Relaxed structures: SnS2 on GaSe

In the stack, the two sheets are strained by up to about 3% to share a cell.

The stack (Ga14S14Se14Sn7), relaxed in r2SCAN+rVV10:
49
Lattice="9.7994 0 0 -4.8997 8.4865 0 0 0 25.2064" pbc="T T F"
Se 4.201 0.808 6.984
Se 0.7 2.021 6.985
Se 6.999 3.234 6.984
Se 3.498 4.444 6.983
Se 0 5.658 6.982
Se -3.499 6.869 6.986
Se 2.798 8.082 6.985
Ga -0.001 0 8.166
Ga 6.301 1.218 8.169
Ga 2.803 2.42 8.168
Ga -0.7 3.641 8.168
Ga 5.594 4.848 8.168
Ga 2.097 6.059 8.168
Ga -1.396 7.273 8.168
Ga 9.797 0.001 10.592
Ga 6.299 1.215 10.597
Ga 2.801 2.424 10.596
Ga -0.703 3.639 10.596
Ga 5.598 4.846 10.595
Ga 2.099 6.058 10.595
Ga -1.394 7.276 10.594
Se 4.198 0.811 11.781
Se 0.694 2.022 11.773
Se 7.001 3.233 11.783
Se 3.502 4.443 11.78
Se 0.001 5.658 11.782
Se -3.495 6.872 11.763
Se 2.798 8.076 11.773
S 8.012 0.583 15.291
S 1.719 1.785 15.291
S 5.207 2.999 15.282
S -1.09 4.208 15.283
S 2.406 5.428 15.286
S 5.905 6.633 15.3
S -0.39 7.844 15.285
Sn 0.309 0.171 16.744
Sn 3.81 1.384 16.737
Sn 7.31 2.596 16.737
Sn 1.009 3.808 16.738
Sn 4.509 5.018 16.74
Sn -1.787 6.231 16.74
Sn 1.709 7.443 16.738
S 5.91 0.977 18.186
S -0.386 2.193 18.19
S 3.109 3.406 18.188
S 6.612 4.614 18.188
S 0.31 5.826 18.19
S 3.806 7.041 18.189
S -2.489 8.252 18.188
